Relaxed structures from a DFT study of the asymmetric 27.8° grain boundary (2 -8 7)/(-10 4 1) (Σ13) in L12 Al3Sc

They can include metastable forms and reference structures, such as a clean host or a free molecule. Learned potentials proposed many of the starting structures, and made any amorphous part.

A form of the boundary (252 Al and 84 Sc atoms), relaxed in r2SCAN:
336
Lattice="12.2598 0 0.0035 4.0866 14.7345 0.0083 5.3299 -0.1248 32.4928" pbc="T T T"
Al 0 0 0
Al 2.725 0.939 0.186
Al 4.767 8.312 0.204
Al 5.449 1.886 0.365
Sc 7.488 9.264 0.393
Al 8.178 2.835 0.562
Al 10.219 10.201 0.588
Al 10.895 3.771 0.745
Sc 12.938 11.159 0.788
Al 13.626 4.711 0.923
Al 15.668 12.092 0.965
Al 4.086 5.655 1.124
Sc 6.135 13.031 1.141
Al 6.808 6.607 1.306
Al 8.857 13.973 1.339
Sc 7.497 0.19 1.504
Al 9.537 7.558 1.515
Al 10.216 1.136 1.703
Al 12.255 8.505 1.694
Sc 12.939 2.071 1.892
Al 14.987 9.447 1.907
Al 3.402 3.018 2.06
Al 5.452 10.389 2.11
Sc 6.132 3.954 2.259
Al 8.173 11.326 2.3
Al 8.859 4.912 2.443
Al 10.915 12.288 2.509
Sc 11.583 5.852 2.612
Al 13.62 13.228 2.689
Al 14.307 6.796 2.8
Al 16.353 14.158 2.855
Sc 4.767 7.736 3.042
Al 2.713 0.353 3.055
Al 5.456 1.301 3.211
Al 7.497 8.685 3.199
Al 8.176 2.267 3.413
Sc 10.23 9.64 3.452
Al 10.885 3.227 3.59
Al 12.947 10.591 3.623
Al 13.61 4.144 3.765
Sc 15.668 11.513 3.826
Al 4.086 5.075 3.964
Al 6.135 12.437 4.03
Al 6.811 6.026 4.128
Sc 8.86 13.387 4.186
Al 9.575 6.983 4.358
Al 11.59 14.379 4.397
Sc 10.236 0.584 4.541
Al 12.279 7.927 4.493
Al 12.932 1.535 4.73
Al 14.999 8.873 4.759
Sc 3.397 2.448 4.885
Al 5.437 9.818 4.972
Al 6.13 3.385 5.09
Al 8.145 10.739 5.143
Sc 8.855 4.398 5.303
Al 10.945 11.774 5.419
Al 11.578 5.249 5.491
Sc 14.317 6.214 5.563
Al 13.582 12.669 5.552
Al 16.385 13.591 5.697
Al 4.72 7.116 5.948
Sc 7.459 8.042 5.938
Al 6.782 14.5 5.905
Al 5.429 0.729 6.015
Al 8.224 1.787 6.251
Al 10.27 9.004 6.28
Sc 12.935 10.006 6.453
Al 10.847 2.757 6.591
Al 13.554 3.672 6.699
Al 15.663 10.955 6.654
Al 3.961 4.529 6.975
Al 6.723 5.41 6.971
Al 8.897 12.791 6.991
Sc 6.146 11.878 7.069
Al 12.273 7.213 7.159
Al 14.346 14.597 7.251
Sc 12.831 1.019 7.511
Al 9.499 6.56 7.491
Sc 11.552 14.086 7.491
Al 3.338 1.728 7.602
Al 14.944 8.332 7.606
Al 5.47 9.083 7.723
Sc 6.026 2.725 7.848
Al 8.234 9.885 7.881
Al 9.024 4.041 8.27
Al 11.332 11.473 8.41
Al 16.252 13.161 8.63
Sc 14.192 5.809 8.731
Al 7.117 7.363 8.825
Al 4.964 0.019 8.892
Al 9.258 1.449 9.035
Sc 11.2 8.786 9.104
Al 16.16 10.478 9.24
Al 14.235 2.99 9.381
Al 13.56 13.257 9.507
Al 6.804 4.712 9.569
Al 11.49 5.996 9.581
Sc 8.776 11.922 9.641
Al 4.11 7.475 9.694
Sc 2.146 0.068 9.793
Sc 11.448 3.156 10.019
Al 13.486 10.479 9.961
Al 4.112 4.603 10.117
Al 6.843 1.493 10.172
Al 8.771 9.072 10.336
Al 6.026 12.049 10.352
Al 11.539 0.307 10.515
Al 10.952 13.521 10.539
Sc 8.887 6.195 10.659
Al 13.517 7.732 10.696
Al 4.111 1.877 10.837
Sc 6.045 9.234 10.885
Al 8.8 3.331 11.098
Al 10.837 10.726 11.174
Al 13.524 4.856 11.293
Sc 15.541 12.222 11.349
Al 6.099 6.417 11.531
Al 8.16 13.802 11.561
Sc 8.884 0.478 11.761
Al 13.544 1.994 11.839
Al 10.851 7.867 11.751
Al 15.581 9.371 11.829
Sc 6.084 3.57 12.067
Al 8.056 10.929 12.162
Al 10.857 5.011 12.265
Al 12.872 12.398 12.259
Sc 15.614 6.554 12.379
Al 17.644 13.934 12.414
Al 6.101 0.699 12.674
Al 8.069 8.068 12.735
Al 10.88 2.21 12.783
Sc 12.879 9.577 12.81
Al 3.356 3.719 12.94
Al 5.364 11.081 13.016
Al 8.126 5.234 13.242
Sc 10.156 12.609 13.231
Al 12.887 6.751 13.389
Al 14.953 14.108 13.402
Sc 3.354 0.901 13.592
Al 5.369 8.275 13.59
Al 8.134 2.404 13.782
Al 10.144 9.772 13.809
Sc 12.908 3.908 13.943
Al 14.913 11.262 13.968
Al 5.39 5.437 14.139
Al 7.429 12.808 14.192
Sc 10.156 6.929 14.375
Al 12.204 14.297 14.369
Al 12.891 1.08 14.524
Al 14.928 8.443 14.518
Al 5.403 2.595 14.716
Sc 7.415 9.968 14.777
Al 10.173 4.093 14.906
Al 12.195 11.468 14.931
Al 14.941 5.615 15.07
Sc 16.964 12.975 15.103
Al 7.429 7.124 15.325
Al 9.481 14.498 15.313
Sc 10.172 1.261 15.472
Al 12.204 8.636 15.477
Al 14.943 2.779 15.652
Al 16.959 10.136 15.682
Sc 7.44 4.293 15.866
Al 9.473 11.659 15.891
Al 12.213 5.797 16.038
Al 14.246 13.166 16.064
Al 2.67 -0.055 16.246
Sc 4.713 7.313 16.246
Al 7.44 1.46 16.427
Al 9.473 8.828 16.454
Al 12.213 2.966 16.601
Sc 14.246 10.332 16.625
Al 4.726 4.489 16.809
Al 6.742 11.846 16.839
Al 9.481 5.99 17.014
Sc 11.514 13.364 17.019
Al 12.204 0.128 17.179
Al 14.257 7.501 17.167
Sc 4.722 1.651 17.388
Al 6.745 9.01 17.421
Al 9.491 3.158 17.56
Al 11.512 10.533 17.586
Sc 14.27 4.657 17.715
Al 16.283 12.031 17.776
Al 6.758 6.182 17.973
Al 8.795 13.546 17.967
Al 9.481 0.329 18.123
Sc 11.53 7.696 18.116
Al 14.256 1.818 18.299
Al 16.296 9.188 18.352
Al 6.772 3.364 18.523
Sc 8.778 10.718 18.548
Al 11.541 4.854 18.683
Al 13.552 12.221 18.709
Al 16.316 6.35 18.902
Sc 18.331 13.725 18.9
Al 6.733 0.517 19.089
Al 8.798 7.875 19.103
Al 13.559 9.391 19.249
Sc 11.53 2.017 19.26
Al 16.321 3.545 19.475
Al 18.329 10.906 19.551
Sc 8.807 5.048 19.681
Al 10.806 12.416 19.709
Al 13.617 6.557 19.756
Al 15.585 13.927 19.818
Al 4.041 0.692 20.077
Sc 6.072 8.071 20.112
Al 8.813 2.227 20.233
Al 10.828 9.614 20.226
Al 13.629 3.696 20.329
Sc 15.602 11.055 20.424
Al 6.104 5.255 20.662
Al 10.834 6.758 20.741
Al 8.142 12.631 20.653
Sc 12.802 14.147 20.731
Al 13.526 0.824 20.931
Al 15.586 8.209 20.96
Sc 6.145 2.404 21.143
Al 8.161 9.769 21.198
Al 10.848 3.899 21.317
Al 12.886 11.294 21.393
Sc 15.64 5.391 21.607
Al 17.574 12.749 21.654
Al 8.168 6.894 21.795
Sc 12.799 8.43 21.832
Al 10.733 1.105 21.952
Al 10.146 14.318 21.976
Al 15.66 2.576 22.139
Al 12.915 5.553 22.155
Al 14.842 13.133 22.319
Al 17.574 10.022 22.375
Al 8.199 4.147 22.53
Sc 10.237 11.469 22.473
Sc 19.539 14.558 22.698
Al 17.576 7.15 22.797
Sc 12.91 2.704 22.85
Al 10.196 8.629 22.91
Al 14.881 9.914 22.922
Al 8.126 1.369 22.984
Al 7.451 11.635 23.111
Al 5.525 4.148 23.251
Sc 10.485 5.839 23.387
Al 12.428 13.177 23.457
Al 16.722 14.607 23.599
Al 14.568 7.263 23.666
Sc 7.494 8.816 23.76
Al 5.433 1.465 23.861
Al 10.353 3.152 24.081
Al 12.662 10.585 24.221
Al 13.451 4.741 24.611
Sc 15.66 11.9 24.643
Al 16.215 5.542 24.769
Al 6.741 6.294 24.886
Al 18.347 12.897 24.889
Sc 10.134 0.539 25.001
Al 12.187 8.066 25
Sc 8.854 13.607 24.981
Al 7.339 0.028 25.241
Al 9.412 7.412 25.332
Sc 15.539 2.747 25.422
Al 12.788 1.834 25.501
Al 14.963 9.215 25.52
Al 17.724 10.097 25.517
Al 6.023 3.671 25.837
Al 8.131 10.954 25.793
Al 10.839 11.869 25.9
Sc 8.751 4.619 26.038
Al 11.415 5.621 26.211
Al 13.461 12.839 26.24
Al 16.965 7.51 26.543
Al 16.257 13.897 26.477
Al 14.904 0.126 26.586
Sc 14.226 6.583 26.554
Al 5.301 1.035 26.794
Al 8.104 1.956 26.939
Sc 7.369 8.412 26.928
Al 10.107 9.376 27
Al 10.741 2.851 27.073
Sc 12.831 10.228 27.189
Al 13.54 3.887 27.349
Al 15.556 11.241 27.401
Al 16.248 4.807 27.52
Sc 18.288 12.177 27.606
Al 6.687 5.753 27.732
Al 8.754 13.09 27.761
Sc 11.45 14.042 27.95
Al 9.407 6.699 27.999
Al 10.095 0.246 28.094
Al 12.111 7.642 28.134
Sc 12.826 1.238 28.305
Al 14.875 8.6 28.364
Al 15.55 2.189 28.462
Al 17.599 9.551 28.527
Sc 6.018 3.112 28.666
Al 8.076 10.481 28.726
Al 8.738 4.035 28.868
Al 10.8 11.399 28.901
Sc 11.455 4.986 29.039
Al 13.51 12.358 29.079
Al 14.189 5.94 29.292
Al 16.23 13.324 29.28
Sc 16.919 6.889 29.449
Al 18.973 14.272 29.436
Al 5.332 0.467 29.637
Al 7.379 7.83 29.691
Al 8.066 1.398 29.802
Sc 10.103 8.774 29.88
Al 10.77 2.338 29.982
Al 12.827 9.713 30.048
Al 13.512 3.299 30.191
Sc 15.553 10.671 30.232
Al 16.234 4.237 30.381
Al 18.284 11.607 30.431
Al 6.699 5.178 30.584
Sc 8.746 12.555 30.6
Al 9.431 6.12 30.797
Al 11.47 13.49 30.788
Al 12.149 7.067 30.976
Sc 14.189 14.435 30.987
Al 12.828 0.653 31.152
Al 14.877 8.019 31.185
Sc 15.551 1.594 31.35
Al 17.599 8.971 31.368
Al 6.018 2.533 31.526
Al 8.059 9.914 31.568
Sc 8.747 3.466 31.703
Al 10.79 10.854 31.746
Al 11.466 4.425 31.903
Al 13.507 11.791 31.93
Sc 14.197 5.362 32.098
Al 16.237 12.739 32.126
Al 16.918 6.314 32.287
Al 18.961 13.686 32.305
Sc 7.373 7.242 32.493

A form of the boundary (252 Al and 84 Sc atoms), relaxed in r2SCAN:
336
Lattice="12.2598 0 -0.0055 4.0866 14.7345 0.0045 4.9899 -0.1029 32.5116" pbc="T T T"
Al 0 0 0
Sc 2.043 7.367 0
Al 2.724 0.944 0.193
Al 4.764 8.318 0.194
Al 5.447 1.888 0.371
Sc 7.487 9.263 0.382
Al 8.183 2.834 0.571
Al 10.218 10.198 0.579
Al 10.898 3.769 0.756
Sc 12.942 11.154 0.776
Al 13.622 4.711 0.932
Al 15.67 12.093 0.955
Al 4.081 5.657 1.129
Sc 6.133 13.035 1.14
Al 6.807 6.609 1.306
Al 8.856 13.974 1.33
Sc 7.499 0.187 1.501
Al 9.536 7.554 1.518
Al 10.22 1.135 1.705
Al 12.256 8.502 1.696
Sc 12.941 2.071 1.912
Al 14.984 9.449 1.899
Al 3.399 3.021 2.074
Al 5.447 10.391 2.096
Sc 6.131 3.958 2.259
Al 8.17 11.326 2.281
Al 8.861 4.91 2.453
Al 10.917 12.281 2.486
Sc 11.583 5.845 2.635
Al 13.63 13.226 2.675
Al 14.302 6.797 2.806
Al 16.359 14.165 2.859
Sc 4.761 7.74 3.034
Al 2.714 0.361 3.062
Al 5.449 1.304 3.196
Al 7.491 8.678 3.189
Al 8.182 2.267 3.404
Sc 10.222 9.638 3.434
Al 10.892 3.218 3.618
Al 12.947 10.591 3.622
Al 13.613 4.14 3.782
Sc 15.672 11.52 3.821
Al 4.082 5.083 3.976
Al 6.132 12.448 4.016
Al 6.808 6.03 4.124
Sc 8.865 13.379 4.156
Al 9.562 6.983 4.368
Al 11.601 14.372 4.36
Sc 10.242 0.577 4.544
Al 12.267 7.938 4.496
Al 12.936 1.53 4.788
Al 14.981 8.875 4.751
Sc 3.405 2.456 4.922
Al 5.424 9.811 4.952
Al 6.135 3.385 5.071
Al 8.137 10.735 5.111
Sc 8.845 4.386 5.311
Al 10.948 11.759 5.37
Al 11.565 5.232 5.543
Al 13.625 12.675 5.549
Sc 14.289 6.217 5.574
Al 16.389 13.613 5.711
Al 4.706 7.128 5.937
Sc 7.437 8.057 5.937
Al 6.807 14.511 5.908
Al 5.451 0.708 5.975
Al 8.243 1.764 6.232
Al 10.24 9.021 6.262
Sc 12.913 10.028 6.483
Al 15.642 10.948 6.642
Al 10.848 2.727 6.656
Al 13.553 3.649 6.71
Al 3.966 4.584 7.021
Al 6.715 5.417 6.964
Sc 6.116 11.849 6.978
Al 8.866 12.761 6.953
Al 12.204 7.263 7.155
Sc 11.632 13.971 7.304
Al 14.39 14.675 7.309
Al 9.448 6.54 7.466
Al 14.965 8.312 7.537
Sc 12.928 0.983 7.653
Al 3.379 1.827 7.685
Al 5.417 9.112 7.733
Sc 6.056 2.711 7.8
Al 8.217 9.925 7.86
Al 8.922 4.026 8.283
Al 11.202 11.464 8.394
Al 5.216 0.06 8.66
Sc 14.06 5.895 8.73
Al 16.224 13.16 8.688
Al 7.035 7.394 8.822
Al 6.756 14.051 8.796
Al 9.032 1.43 9.047
Sc 11.025 8.794 9.097
Al 16.034 10.483 9.233
Al 14.02 3.119 9.35
Al 13.451 13.269 9.526
Al 6.646 4.715 9.574
Al 11.34 6.026 9.588
Sc 8.651 11.992 9.643
Al 3.99 7.473 9.708
Sc 11.254 3.175 10.023
Al 13.336 10.498 9.985
Al 3.929 4.583 10.137
Al 6.698 1.568 10.246
Al 8.61 9.109 10.348
Al 5.865 12.068 10.419
Al 11.411 0.317 10.521
Sc 3.797 1.595 10.548
Al 10.856 13.56 10.541
Sc 8.732 6.205 10.674
Al 13.34 7.755 10.732
Sc 5.885 9.229 10.923
Al 8.642 3.343 11.126
Al 10.692 10.755 11.171
Al 13.338 4.901 11.299
Sc 15.393 12.219 11.367
Al 5.93 6.426 11.531
Al 7.841 13.717 11.644
Sc 8.73 0.486 11.795
Al 13.371 2.004 11.779
Al 10.684 7.899 11.764
Al 15.42 9.382 11.844
Sc 5.918 3.594 12.085
Al 7.888 10.944 12.168
Al 10.69 5.033 12.28
Al 12.721 12.412 12.277
Sc 15.437 6.568 12.388
Al 17.458 13.995 12.368
Al 5.874 0.71 12.644
Al 7.901 8.074 12.748
Al 10.723 2.219 12.785
Al 3.153 3.675 12.821
Sc 12.714 9.603 12.832
Al 5.195 11.096 13.045
Sc 9.994 12.605 13.24
Al 7.957 5.247 13.255
Al 12.712 6.773 13.405
Al 14.792 14.107 13.422
Sc 3.154 0.893 13.628
Al 5.194 8.283 13.609
Al 7.944 2.405 13.794
Al 9.975 9.784 13.823
Sc 12.721 3.934 13.953
Al 14.747 11.275 13.992
Al 5.199 5.442 14.142
Al 7.241 12.807 14.214
Sc 9.977 6.943 14.384
Al 12.024 14.306 14.38
Al 12.71 1.093 14.528
Al 14.754 8.459 14.536
Al 5.212 2.602 14.703
Sc 7.236 9.981 14.788
Al 9.989 4.105 14.913
Al 12.017 11.475 14.952
Al 14.76 5.626 15.069
Sc 16.786 12.981 15.142
Al 7.247 7.134 15.338
Al 9.307 14.504 15.305
Sc 9.998 1.27 15.474
Al 12.027 8.648 15.492
Al 14.757 2.803 15.636
Al 16.781 10.145 15.701
Sc 7.249 4.3 15.866
Al 9.297 11.667 15.903
Al 12.025 5.808 16.051
Al 14.063 13.176 16.08
Al 14.747 -0.045 16.251
Sc 16.791 7.323 16.251
Al 7.259 1.47 16.434
Al 9.297 8.838 16.463
Al 12.025 2.978 16.611
Sc 14.073 10.346 16.647
Al 4.541 4.5 16.812
Al 6.564 11.842 16.878
Al 9.294 5.997 17.022
Sc 11.324 13.376 17.04
Al 12.015 0.141 17.209
Al 14.074 7.511 17.176
Sc 4.536 1.664 17.371
Al 6.562 9.02 17.445
Al 9.305 3.171 17.562
Al 11.333 10.541 17.601
Sc 14.086 4.665 17.726
Al 16.11 12.043 17.811
Al 6.568 6.186 17.978
Al 8.612 13.553 17.986
Al 9.297 0.34 18.134
Sc 11.345 7.702 18.129
Al 14.081 1.838 18.3
Al 16.123 9.204 18.372
Al 6.574 3.37 18.522
Sc 8.601 10.712 18.561
Al 11.346 4.861 18.691
Al 13.377 12.241 18.72
Al 16.128 6.363 18.905
Sc 18.167 13.752 18.886
Al 6.53 0.538 19.092
Al 8.61 7.873 19.109
Sc 11.328 2.041 19.274
Al 13.365 9.398 19.259
Al 16.127 3.549 19.469
Sc 8.608 5.042 19.682
Al 18.169 10.97 19.693
Al 10.599 12.426 19.729
Al 13.421 6.571 19.766
Al 15.448 13.935 19.87
Al 3.863 0.651 20.146
Sc 5.884 8.077 20.126
Al 8.6 2.234 20.237
Al 10.631 9.613 20.234
Al 13.434 3.701 20.346
Sc 15.404 11.051 20.429
Al 5.902 5.263 20.67
Al 10.638 6.746 20.75
Al 7.95 12.641 20.735
Sc 12.592 14.16 20.719
Al 13.48 0.929 20.87
Al 15.392 8.22 20.983
Sc 5.928 2.427 21.147
Al 7.983 9.745 21.214
Al 10.63 3.891 21.343
Al 12.679 11.302 21.388
Sc 15.437 5.417 21.591
Al 7.982 6.89 21.782
Sc 12.59 8.441 21.84
Al 10.466 1.086 21.973
Sc 17.525 13.05 21.965
Al 9.911 14.329 21.993
Al 15.457 2.578 22.095
Al 12.712 5.536 22.166
Al 14.623 13.077 22.268
Al 17.393 10.063 22.377
Al 7.986 4.148 22.529
Sc 10.068 11.47 22.491
Al 17.332 7.172 22.806
Sc 12.671 2.653 22.871
Al 9.982 8.619 22.926
Al 14.675 9.93 22.94
Al 7.871 1.377 22.988
Al 7.301 11.526 23.164
Al 5.288 4.163 23.281
Sc 10.297 5.852 23.417
Al 12.29 13.215 23.467
Al 14.566 0.595 23.718
Al 14.287 7.251 23.692
Al 5.098 1.486 23.826
Sc 7.262 8.75 23.783
Al 16.106 14.586 23.854
Al 10.119 3.181 24.12
Al 12.4 10.619 24.231
Al 13.104 4.721 24.654
Sc 15.265 11.935 24.714
Al 15.905 5.533 24.781
Al 17.942 12.818 24.828
Sc 8.394 13.663 24.861
Al 6.357 6.334 24.977
Al 11.873 8.106 25.048
Al 6.932 -0.03 25.205
Sc 9.689 0.674 25.21
Al 9.118 7.383 25.359
Sc 15.206 2.797 25.536
Al 14.607 9.229 25.55
Al 17.356 10.062 25.493
Al 12.455 1.884 25.561
Al 7.769 10.997 25.803
Al 5.679 3.697 25.872
Al 10.473 11.918 25.858
Sc 8.409 4.617 26.031
Al 11.082 5.624 26.252
Al 13.079 12.882 26.282
Al 15.871 13.937 26.539
Al 14.515 0.134 26.606
Sc 13.885 6.589 26.577
Al 16.616 7.518 26.577
Al 4.933 1.033 26.803
Sc 7.033 8.428 26.94
Al 7.696 1.97 26.965
Al 9.757 9.413 26.971
Al 10.374 2.886 27.144
Sc 12.477 10.259 27.203
Al 13.185 3.91 27.403
Al 15.187 11.261 27.443
Al 15.898 4.834 27.562
Sc 17.917 12.19 27.592
Al 8.386 13.115 27.726
Al 6.341 5.77 27.763
Al 9.055 6.708 28.018
Sc 11.08 14.068 27.97
Al 11.76 7.663 28.146
Al 9.721 0.274 28.154
Sc 12.457 1.267 28.358
Al 14.514 8.616 28.389
Al 15.19 2.198 28.498
Al 17.24 9.563 28.538
Sc 5.65 3.125 28.693
Al 7.709 10.506 28.732
Al 8.374 4.054 28.892
Al 10.429 11.427 28.896
Sc 11.1 5.007 29.08
Al 13.139 12.379 29.11
Al 13.831 5.967 29.325
Al 15.873 13.341 29.318
Sc 16.561 6.905 29.48
Al 18.608 14.284 29.452
Al 4.963 0.481 29.654
Al 7.019 7.849 29.707
Al 7.692 1.419 29.839
Sc 9.739 8.801 29.879
Al 10.405 2.365 30.028
Al 12.461 9.735 30.061
Al 13.151 3.32 30.233
Sc 15.191 10.687 30.254
Al 15.874 4.254 30.418
Al 17.922 11.625 30.439
Al 6.337 5.196 30.615
Sc 8.38 12.574 30.601
Al 9.066 6.143 30.818
Al 11.102 13.51 30.809
Al 11.786 7.091 30.996
Sc 13.823 14.458 31.013
Al 12.466 0.671 31.184
Al 14.515 8.037 31.208
Sc 15.188 1.61 31.373
Al 17.24 8.988 31.385
Al 5.652 2.553 31.559
Al 7.7 9.935 31.582
Sc 8.38 3.491 31.738
Al 10.424 10.876 31.758
Al 11.103 4.447 31.935
Al 13.138 11.812 31.943
Sc 13.835 5.382 32.132
Al 15.875 12.757 32.143
Al 16.558 6.328 32.32
Al 18.598 13.701 32.32
